Relaxed structures: TaN on amorphous Al2O3

The learned potential PET-MAD made the oxide and the electrode by melting and quenching. DFT then relaxed the atoms toward forces of 0.1 eV/Å.

A periodic stack of oxide and electrode (Al58N53O87Ta52), relaxed in r2SCAN:
250
Lattice="10.5 0 0 0 10.5 0 0 0 27.3383" pbc="T T T"
O 8.273 0.19 0.034
Al 7.882 6.97 0.272
Al 5.235 4.89 0.369
O 6.26 6.245 0.632
O 8.438 2.526 0.66
O 5.625 3.128 0.668
O 3.478 5.096 0.875
O 4.23 8.179 1.015
Al 3.205 9.801 1.042
O 1.094 6.106 1.108
O 4.654 0.498 1.176
Al 2.691 7.134 1.198
Al 1.006 1.848 1.427
O 1.844 8.671 1.411
O 7.511 8.146 1.563
Al 8.699 0.748 1.655
Al 7.106 2.872 1.729
Al 5.772 7.704 1.926
O 1.982 0.453 1.966
O 2.082 3.067 2.076
O 9.456 9.685 2.139
O 7.104 1.189 2.45
O 10.119 1.623 2.514
Al 0.727 9.541 2.484
Al 2.597 4.779 2.558
Al 0.113 6.192 2.599
Al 5.555 0.385 2.728
O 8.852 6.302 2.715
O 7.091 4.042 2.934
O 3.111 6.543 2.886
Al 8.757 8.193 2.884
O 5.64 9.181 3.113
O 5.97 6.64 3.329
O 0.187 7.867 3.262
Al 2.998 2.251 3.478
Al 7.374 5.603 3.543
O 3.741 3.909 3.643
O 1.034 5.08 3.586
O 4.436 1.218 3.819
Al 0.071 1.305 4.236
O 0.449 10.076 4.205
Al 3.673 7.075 4.495
O 1.696 1.912 4.614
O 8.04 8.181 4.597
Al 6.251 8.703 4.745
O 2.549 8.332 4.984
Al 0.772 8.455 4.98
O 9.206 1.922 5.163
Al 4.077 4.27 5.336
Al 1.162 5.361 5.348
O 7.923 5.5 5.299
O 6.389 10.452 5.335
O 2.961 5.678 5.515
O 5 7.696 5.522
Al 4.918 1.231 5.62
O 0.058 6.779 5.59
Al 7.721 1.153 5.801
O 6.424 2.391 5.856
O 3.76 2.677 5.939
Al 8.774 7.006 5.907
O 5.455 4.959 6.119
O 0.918 3.855 6.19
Al 7.01 4.14 6.224
Al 2.068 2.272 6.443
O 3.676 0.169 6.547
O 0.955 9.222 6.587
Al 2.796 9.084 6.674
O 0.5 1.422 6.942
Al 10.02 2.941 6.858
O 8.572 0.254 7.096
O 8.365 3.493 7.146
O 8.789 8.092 7.336
Al 10.336 10.345 7.34
Ta 4.918 6.555 7.518
N 6.191 7.978 7.914
N 3.346 7.867 8.014
N 2.562 2.213 8.292
Ta 7.423 9.507 8.338
N 5.691 0.039 8.512
Ta 3.84 0.709 8.699
N 10.368 3.407 8.709
N 4.407 4.967 8.78
N 9.397 5.914 8.758
Ta 7.421 6.734 9.036
N 0.056 9.785 9.035
Ta 8.485 4.157 9.108
Ta 9.867 7.801 9.308
Ta 1.01 2.125 9.61
N 1.219 7.088 9.6
Ta 4.975 8.665 9.592
Ta 3.183 6.481 9.706
Ta 2.041 9.147 9.742
N 6.996 3.117 9.808
Ta 3.424 3.553 9.757
Ta 0.554 5.102 9.913
Ta 6.34 1.35 10.111
N 7.879 10.407 10.142
Ta 5.854 5.043 10.452
N 4.275 1.692 10.594
N 1.608 0.419 10.934
Ta 9.892 10.325 10.912
N 9.782 1.77 10.988
N 1.553 3.414 11.054
N 9.361 4.429 11.134
Ta 7.316 8.671 11.119
N 9.445 8.186 11.328
N 4.523 6.18 11.51
Ta 3.543 0.048 11.654
N 5.281 9.086 11.666
Ta 0.836 7.267 11.833
Ta 8.286 2.839 11.97
Ta 8.683 6.243 11.973
N 6.664 1.506 12.055
Ta 2.757 4.87 12.094
Ta 3.581 7.837 12.177
Ta 4.881 2.77 12.376
N 6.701 4.411 12.416
Ta 0.955 1.733 12.493
Ta 0.153 4.362 12.904
N 10.403 10.433 12.939
N 7.296 7.483 13.001
N 2.159 6.763 13.365
Ta 9.028 8.975 13.406
N 2.861 9.461 13.432
N 9.667 2.491 13.505
N 4.119 4.448 13.529
Ta 5.527 5.806 13.574
Ta 5.981 8.896 13.809
N 9.022 5.36 13.895
Ta 6.79 1.024 13.996
N 4.895 2.149 14.358
Ta 1.055 9.899 14.429
N 1.879 1.423 14.478
Ta 0.26 6.634 14.537
Ta 3.834 0.421 14.602
Ta 7.67 3.862 14.61
Ta 2.91 3.297 14.682
Ta 3.278 7.734 14.916
N 7.94 9.94 14.852
N 1.019 4.588 15.004
Ta 7.919 6.8 14.968
Ta 0.215 2.638 15.222
N 4.667 9.212 15.463
N 4.549 6.419 15.569
N 1.27 8.139 15.744
N 7.177 1.929 15.831
N 9.182 3.677 16.012
N 0.099 0.257 16.121
Ta 9.58 8.814 16.231
Ta 5.137 2.399 16.374
Ta 6.021 5.084 16.434
N 9.582 6.524 16.388
N 3.873 4.164 16.488
Ta 2.02 1.123 16.666
Ta 5.732 7.954 16.783
N 7.738 8.156 16.756
Ta 7.447 0.135 16.863
Ta 0.193 4.83 17.098
N 1.009 2.954 17.401
Ta 8.105 3.115 17.523
Ta 4.087 10.206 17.495
Ta 3.852 6.065 17.699
Ta 1.68 8.109 17.675
N 1.682 6.006 17.775
N 3.714 8.117 17.767
Ta 8.113 6.465 17.868
N 6.009 9.788 17.869
N 3.796 1.687 17.994
Ta 2.865 3.408 17.979
N 6.151 3.432 17.962
Ta 10.222 0.241 18.111
N 8.553 1.291 18.202
N 6.049 6.444 18.325
N 10.253 8.7 18.308
N 1.972 10.136 18.332
N 9.166 4.483 18.506
N 3.843 4.702 19.302
Ta 5.769 4.733 19.323
O 9.112 6.626 19.735
O 0.197 0.685 20.126
Al 10.01 8.111 20.061
Al 1.72 10.172 20.313
Al 9.219 4.922 20.364
O 1.319 8.326 20.495
O 3.411 0.247 20.667
O 7.397 4.658 20.735
O 10.27 3.41 20.848
Al 9.639 1.739 21.097
Al 3.923 1.796 21.216
O 5.215 3.108 21.201
O 9.041 8.893 21.232
O 1.17 5.758 21.397
O 7.948 2.015 21.457
O 2.715 3.121 21.546
Al 1.202 4.022 21.642
O 6.416 7.373 21.553
Al 2.197 7.203 21.693
O 3.659 8.342 21.906
Al 6.878 3.317 21.976
O 3.758 5.902 22.02
Al 4.045 4.21 22.116
O 9.226 5.6 22.182
Al 7.631 8.703 22.166
Al 7.538 6.092 22.273
O 1.657 10.348 22.321
Al 4.882 7.199 22.434
Al 3.39 9.995 22.507
O 9.769 1.149 22.813
O 4.247 1.063 22.868
O 7.031 10.123 22.875
O 6.456 4.854 22.954
Al 7.959 1.044 23.24
Al 0.192 5.953 23.181
O 1.365 7.376 23.35
O 0.857 4.232 23.36
O 7.854 7.475 23.497
Al 0.669 0.491 23.588
O 6.744 2.362 23.578
O 4.396 3.703 23.802
Al 5.095 2.062 24.038
O 5.251 6.845 24.169
O 3.39 9.304 24.26
Al 5.524 5.057 24.527
O 1.297 1.857 24.654
Al 1.836 8.383 24.78
Al 0.574 3.478 24.894
O 10.109 5.884 24.906
Al 6.811 7.466 24.924
O 8.379 0.692 25.04
O 0.896 9.921 25.013
O 7.099 5.548 25.415
O 9.376 3.319 25.52
O 6.025 9.181 25.528
Al 4.455 9.956 25.487
O 5.027 1.204 25.61
Al 8.761 5.026 25.671
Al 7.686 9.807 26.007
Al 1.651 0.797 26.069
O 4.586 4.707 26.063
O 1.376 4.476 26.171
O 1.766 7.336 26.201
O 8.015 8.035 26.184
Al 9.001 1.722 26.482
Al 0.548 6.1 26.596
O 3.046 10.256 26.641
Al 2.985 4.15 26.702
O 3.002 2.402 26.888
O 0.343 1.419 27.146
O 9.23 5.848 27.218
Al 4.602 1.788 27.279

A periodic stack of oxide and electrode (Al58N53O87Ta52), relaxed in r2SCAN:
250
Lattice="10.5 0 0 0 10.5 0 0 0 27.1044" pbc="T T T"
Al 10.039 3.3 0.284
O 7.068 5.767 0.5
O 1.951 5.988 0.484
Al 0.285 6.319 0.582
O 9.179 1.856 1.006
O 1.329 3.172 0.953
O 4.501 1.504 1.083
O 4.106 4.468 1.099
O 2.793 9.482 1.173
Al 7.392 1.735 1.302
O 6.59 3.354 1.285
O 9.95 4.887 1.262
O 6.725 0.072 1.458
Al 9.993 0.351 1.509
Al 4.977 10.217 1.538
Al 7.317 8.869 1.668
O 0.291 7.703 1.787
Al 4.942 3.087 1.899
Al 2.844 5.448 1.867
O 5.548 8.458 1.855
O 0.979 0.941 2.152
Al 1.947 8.253 2.196
Al 7.08 5.775 2.291
O 7.934 7.357 2.523
O 8.89 9.717 2.495
O 3.159 7.071 2.598
Al 1.461 2.804 2.689
Al 2.522 0.267 2.756
Al 9.694 4.62 3.01
Al 9.553 7.678 3.144
O 4.236 10.333 3.131
O 7.712 1.842 3.173
O 7.978 4.543 3.186
O 5.565 5.867 3.164
Al 4.808 7.453 3.163
O 2.171 4.547 3.254
O 2.765 1.901 3.471
O 10.431 3.134 3.539
O 5.393 3.191 3.581
O 1.658 9.374 3.564
O 10.111 6.08 3.787
Al 8.138 0.307 3.912
Al 7.254 3.247 4.241
O 9.788 0.509 4.562
Al 4.936 4.576 4.648
O 5.008 8.283 4.7
Al 5.044 10.075 4.704
O 6.735 10.332 4.72
O 9.929 8.238 4.792
Al 0.412 9.666 4.841
Al 10.189 2.174 5.063
Al 2.388 5.015 5.091
O 3.879 6.007 5.114
Al 2.915 2.04 5.259
O 6.483 4.376 5.439
O 3.527 3.66 5.47
O 8.618 2.804 5.624
Al 10.132 6.537 5.563
O 3.79 0.497 5.695
O 1.258 2.18 5.748
O 1.168 5.814 6.027
Al 4.58 7.282 6.162
O 8.693 6.064 6.313
O 1.203 9.838 6.324
Al 7.186 5.377 6.724
Al 2.884 9.913 6.861
O 3.674 8.431 6.992
O 5.779 6.432 7.133
N 9.306 0.624 7.627
Ta 8.452 2.409 7.707
N 6.821 1.527 8.075
N 7.192 4.267 8.214
Ta 0.28 9.964 8.246
N 0.384 7.946 8.258
N 2.404 0.01 8.5
Ta 1.385 6.201 8.742
N 1.622 3.988 8.804
N 3.446 6.131 9.032
Ta 7.652 10.409 9.104
Ta 5.606 5.757 9.176
N 4.035 2.21 9.288
Ta 1.997 1.842 9.368
Ta 5.902 2.735 9.427
N 9.263 3.029 9.447
N 7.491 6.765 9.47
N 5.851 9.592 9.479
Ta 9.293 7.826 9.637
Ta 3.373 4.183 9.805
N 10.191 5.852 9.767
Ta 8.283 4.893 9.879
Ta 3.921 9.919 9.871
N 0.36 0.525 10.006
Ta 0.386 3.939 10.483
N 7.376 1.326 10.62
N 6.518 4.313 10.77
Ta 6.221 7.91 10.84
N 8.037 9.211 10.801
Ta 3.338 6.886 10.971
N 2.67 8.834 10.998
Ta 9.418 1.484 11.113
N 2.232 2.933 11.139
N 10.444 8.276 11.229
Ta 3.871 1.673 11.492
Ta 1.01 9.967 11.677
Ta 6.331 10.397 11.786
N 9.3 4.797 11.877
Ta 0.343 6.324 11.851
Ta 6.723 2.682 12.156
Ta 5.622 5.502 12.269
N 7.349 6.939 12.338
N 0.421 1.297 12.62
Ta 2.542 4.393 12.612
N 4.758 7.448 12.553
Ta 8.953 8.695 12.612
Ta 3.699 9.388 12.763
N 2.04 6.53 12.945
N 8.486 2.014 13.131
Ta 10.234 3.297 13.056
N 6.844 4.269 13.527
Ta 8.349 5.731 13.609
N 5.548 9.919 13.723
N 10.099 7.125 13.809
Ta 2.053 1.173 13.855
Ta 6.578 8.102 13.913
Ta 9.588 0.517 14.146
Ta 5.114 1.382 14.066
N 1.514 3.268 14.137
Ta 3.718 6.61 14.265
Ta 1.389 8.293 14.255
N 8.25 9.44 14.6
N 2.864 9.987 14.713
Ta 0.777 5.464 14.781
Ta 7.431 2.711 14.922
N 9.462 4.22 14.856
Ta 5.943 5.128 15.226
Ta 3.224 3.653 15.328
N 0.709 0.763 15.378
N 5.342 2.955 15.454
N 5.397 7.363 15.462
Ta 4.605 9.354 15.612
Ta 9.147 7.758 15.665
N 8.81 1.543 15.947
Ta 0.263 2.774 15.852
N 3.927 5.44 16.008
N 2.93 1.898 16.397
N 1.48 4.339 16.355
Ta 7.503 10.383 16.407
Ta 8.563 5.006 16.558
Ta 2.187 10.491 16.629
N 10.264 6.286 16.807
Ta 1.27 7.679 16.957
Ta 4.99 1.397 17.055
N 3.136 8.609 17.06
N 6.512 5.424 17.236
Ta 6.463 7.501 17.154
N 5.793 9.748 17.443
N 8.226 8.543 17.467
N 0.693 9.425 17.798
N 6.807 1.752 17.885
Ta 4.168 5.452 17.912
Ta 8.882 2.014 17.991
N 0.702 2.559 18.037
Ta 0.411 4.542 18.098
N 4.52 3.477 18.21
Ta 2.77 2.438 18.445
Ta 6.741 3.769 18.359
Ta 4.284 9.126 18.52
N 3.437 0.609 18.572
N 8.902 4.317 18.637
N 2.29 5.482 18.617
N 5.024 7.202 18.602
Ta 9.453 9.65 18.559
N 8.96 0.808 19.652
O 2.587 3.334 20.239
O 6.831 4.783 20.21
Al 8.652 4.327 20.484
Al 2.406 5.202 20.467
O 9.291 8.272 20.495
O 3.881 8.986 20.631
O 6.658 9.856 20.619
O 0.014 3.563 20.832
Al 7.364 1.073 20.886
O 1.547 6.845 20.95
O 8.09 2.744 21.122
Al 7.65 8.496 21.137
O 4.018 5.49 21.206
Al 5.77 5.742 21.209
O 0.817 1.124 21.319
Al 9.658 1.8 21.433
Al 5.058 10.112 21.384
O 5.577 1.361 21.503
Al 10.339 7.169 21.484
O 6.326 7.38 21.463
Al 1.622 2.742 21.557
O 9.409 5.632 21.587
Al 2.826 7.927 21.666
O 8.556 0.528 22.266
O 1.821 4.513 22.36
O 1.745 9.101 22.418
Al 10.466 4.45 22.543
Al 1.718 0.354 22.592
O 2.783 1.761 22.626
Al 4.525 1.837 22.913
O 7.934 8.474 22.883
Al 3.435 5.11 23.045
O 6.21 5.569 23.02
O 4.424 10.197 23.021
O 10.207 2.734 23.056
O 4.59 3.629 23.149
O 3.378 7.014 23.078
O 0.07 7.283 23.335
Al 6.673 7.282 23.382
Al 8.5 9.982 23.67
Al 6.111 4.087 23.939
Al 0.948 8.743 24.031
O 0.938 0.089 24.14
O 7.503 3.03 24.057
O 9.842 4.869 24.192
O 5.405 8.111 24.43
O 5.287 1.503 24.546
Al 5.297 9.928 24.529
Al 9.322 3.124 24.604
Al 9.458 6.513 24.59
O 7.024 10.251 24.595
O 9.647 9.078 24.74
O 3.335 5.399 24.85
Al 7.206 1.492 24.942
O 7.676 6.752 24.896
Al 3.79 7.196 24.853
O 9.015 1.223 24.964
O 2.391 8.462 25.297
Al 0.132 0.735 25.59
O 5.823 4.351 25.686
O 0.38 2.634 25.833
O 3.601 2.975 26.148
O 4.494 10.247 26.213
Al 4.852 1.645 26.335
O 8.702 3.767 26.302
Al 4.181 4.839 26.322
O 10.01 7.031 26.273
O 1.873 0.728 26.4
O 4.79 6.687 26.384
Al 6.581 7.001 26.368
Al 9.228 8.662 26.378
Al 2.789 9.75 26.495
O 6.672 1.801 26.597
Al 2.009 2.467 26.591
Al 7.097 4.115 26.873
O 10.101 10.055 27.038
O 7.617 8.398 27.053

A periodic stack of oxide and electrode (Al58N53O87Ta52), relaxed in r2SCAN:
250
Lattice="10.5 0 0 0 10.5 0 0 0 27.9608" pbc="T T T"
O 1.438 2.148 0.008
O 6.295 3.792 0.266
O 9.138 4.849 0.416
Al 3.005 6.051 0.418
Al 5.83 2.071 0.467
O 6.564 6.295 0.452
Al 0.422 0.747 0.621
O 4.073 1.641 0.677
O 3.053 4.356 0.754
Al 3.627 10.395 0.805
O 1.834 10.09 0.92
O 1.148 6.293 1.039
Al 7.498 4.947 1.144
Al 1.269 8.149 1.133
Al 2.753 2.773 1.162
O 9.961 8.565 1.204
Al 5.777 7.808 1.259
O 4.979 9.623 1.648
Al 10.274 5.463 1.671
O 4.244 6.821 1.707
O 10.358 1.495 2.106
O 6.357 1.61 2.088
O 9.033 6.511 2.457
O 8.161 10.105 2.457
Al 6.39 10.288 2.614
O 6.724 8.059 2.701
O 0.357 4.26 2.829
O 7.454 4.459 2.798
O 2.069 8.003 2.773
O 2.48 2.512 2.905
Al 8.787 8.383 2.873
Al 6.761 2.895 3.322
Al 3.436 6.856 3.339
Al 9.318 0.669 3.356
Al 0.736 2.539 3.428
O 10.123 9.385 3.775
O 2.848 5.237 3.884
Al 8.112 5.887 3.921
O 8.113 1.972 4.015
O 5.228 3.307 4.11
Al 1.055 8.45 4.108
Al 3.344 3.487 4.219
O 6.133 9.972 4.331
Al 0.859 5.146 4.387
O 0.092 1.268 4.526
O 8.326 7.707 4.537
Al 6.179 8.055 4.54
O 6.41 6.217 4.681
O 4.208 7.846 4.685
O 9.518 5.204 4.81
O 0.999 6.874 4.923
O 1.351 3.552 5.114
O 1.761 9.456 5.333
O 3.652 2.315 5.614
Al 8.189 2.197 5.836
O 7.434 3.906 5.804
Al 0.061 10.382 5.788
Al 6.898 10.389 5.885
O 8.686 0.343 5.986
Al 5.343 2.954 5.955
Al 3.202 8.582 6.07
Al 6.453 5.347 6.214
O 6.457 1.571 6.251
Al 8.38 7.849 6.329
O 6.807 8.678 6.34
Al 9.098 4.812 6.486
O 10.027 8.515 6.631
Al 3.143 1.037 6.668
Al 0.768 2.838 6.698
O 9.537 3.051 6.65
Al 0.743 7.167 6.72
O 1.265 1.07 6.751
O 5.086 4.48 6.774
O 3.964 9.963 6.847
O 7.933 6.182 6.92
O 0.084 5.603 7.238
O 2.361 7.564 7.248
N 3.471 1.576 8.377
N 1.075 3.197 8.51
Ta 1.537 1.004 9
N 10.047 0.664 9.076
N 2.813 5.476 9.148
Ta 4.147 10.11 9.08
N 4.635 7.941 9.244
N 1.946 9.543 9.152
Ta 0.777 5.218 9.341
N 7.915 2.42 9.412
N 6.113 10.441 9.373
Ta 3.091 3.425 9.536
Ta 2.508 7.615 9.643
Ta 8.11 0.411 9.743
N 0.316 7.237 9.654
N 8.479 8.802 9.665
N 5.099 3.742 9.869
Ta 9.906 2.713 9.995
N 9.249 4.784 9.977
Ta 4.71 5.833 9.965
N 6.744 6.288 10.139
Ta 0.059 9.308 10.053
Ta 6.315 8.454 10.305
Ta 7.182 4.03 10.402
Ta 8.816 6.862 10.452
N 3.519 0.53 10.736
Ta 5.63 1.126 11.143
N 7.614 0.369 11.685
Ta 1.983 1.559 11.699
N 2.472 8.269 11.837
N 0.323 10.313 11.843
N 0.078 2.754 11.914
Ta 0.844 7.046 11.854
N 6.361 2.822 11.982
Ta 4.547 3.825 12.032
Ta 1.532 4.263 11.987
N 7.854 7.849 12.028
N 5.302 8.063 12.092
Ta 3.96 9.58 12.136
Ta 6.437 6.275 12.438
Ta 3.656 6.63 12.546
Ta 9.262 1.115 12.552
Ta 8.953 4.184 12.602
N 0.088 5.366 13.04
N 5.396 0.401 13.145
Ta 6.875 9.369 13.159
N 2.731 0.626 13.403
N 3.149 4.634 13.381
Ta 9.184 7.087 13.528
Ta 1.156 9.802 13.573
N 8.43 2.624 13.696
Ta 6.441 2.05 13.894
N 7.767 5.586 13.924
N 0.618 7.827 13.954
N 5.088 6.481 14.12
Ta 2.808 2.683 14.3
Ta 1.571 5.615 14.523
N 0.14 0.672 14.604
N 8.12 8.653 14.597
Ta 4.999 4.577 14.882
Ta 4.027 10.44 14.876
N 1.158 3.618 15.12
N 5.462 8.932 15.144
Ta 6.661 7.218 15.217
Ta 8.895 0.001 15.302
N 9.908 6.09 15.545
N 2.499 9.151 15.541
Ta 3.856 7.379 15.577
N 6.44 3.252 15.652
N 2.638 1.388 15.949
Ta 8.072 4.763 15.855
Ta 1.005 7.916 16.079
Ta 0.662 2.006 16.324
N 9.796 8.951 16.361
N 2.16 6.272 16.53
Ta 4.697 2.223 16.59
Ta 6.291 9.73 16.949
N 4.518 0.124 17.026
Ta 7.708 2.127 16.954
Ta 0.373 4.98 17
N 9.267 3.477 17.202
Ta 3.281 4.613 17.187
Ta 8.894 7.129 17.159
N 6.912 7.84 17.235
N 8.043 0.176 17.367
Ta 2.481 10.217 17.459
N 1.611 3.55 17.777
Ta 6.03 5.991 17.82
Ta 9.992 9.909 18.017
N 0.888 0.922 18.164
N 6.01 2.102 18.273
N 1.335 8.652 18.28
Ta 2.883 7.126 18.5
Ta 8.637 4.857 18.843
N 4.131 5.404 18.854
Ta 4.683 0.65 19.021
Ta 2.169 2.252 19.102
Ta 0.031 7.095 19.133
N 5.958 9.616 19.118
N 9.011 8.55 19.157
Ta 5.066 3.551 19.323
Ta 7.081 8.105 19.303
N 6.735 4.855 19.632
N 3.873 2.127 20.156
N 9.884 5.458 20.218
O 3.338 7.987 20.353
O 0.928 2.281 20.713
O 6.594 7.447 21.162
Al 4.741 7.425 21.316
O 1.954 4.864 21.45
O 0.861 9.783 21.411
O 5.905 3.224 21.485
Al 6.325 4.931 21.472
Al 0.173 0.945 21.552
Al 0.599 6.1 21.668
O 4.7 5.696 21.797
Al 2.458 8.922 21.795
O 9.119 0.238 21.954
O 9.675 7.402 21.978
Al 0.919 3.472 22.191
Al 7.932 7.183 22.357
Al 9.782 9.14 22.413
Al 3.398 4.597 22.538
O 1.79 7.404 22.508
O 4.378 8.725 22.453
O 6.85 0.814 22.841
O 10.244 2.173 22.892
O 7.343 5.591 22.879
Al 5.837 2.294 23.04
O 2.42 3.08 23.02
O 0.121 4.929 23.06
Al 8.531 1.575 23.239
O 8.012 8.65 23.277
O 2.527 10.082 23.33
O 4.699 3.639 23.732
O 7.484 3.002 23.767
O 4.534 1.098 23.891
Al 4.253 9.749 23.896
O 10.476 9.452 24.026
Al 7.2 10.01 23.968
O 3.178 5.576 24.107
Al 2.404 7.115 24.113
Al 3.327 2.311 24.28
Al 7.449 4.626 24.41
Al 1.336 10.474 24.536
Al 0.088 5.305 24.73
O 8.363 0.559 24.871
O 3.448 8.285 24.943
O 0.842 6.889 25.027
O 5.838 9.572 25.003
O 1.778 1.544 25.136
Al 4.269 4.728 25.231
O 8.9 5.16 25.321
Al 10.493 8.407 25.463
O 6.104 4.922 25.57
O 3.366 3.292 25.844
O 0.608 4.189 26.072
O 1.332 9.488 26.058
Al 1.742 2.842 26.358
O 9.16 8.162 26.444
Al 8.307 1.142 26.537
Al 2.88 8.78 26.506
O 8.721 2.734 26.708
Al 9.438 4.218 26.765
O 4.115 5.762 26.846
Al 5.885 9.862 26.762
O 4.136 9.86 27.116
O 6.563 0.989 27.16
Al 5.716 5.238 27.28
O 9.424 0.216 27.624
O 2.538 7.754 27.822
O 6.892 8.887 27.894
Al 8.784 9 27.884
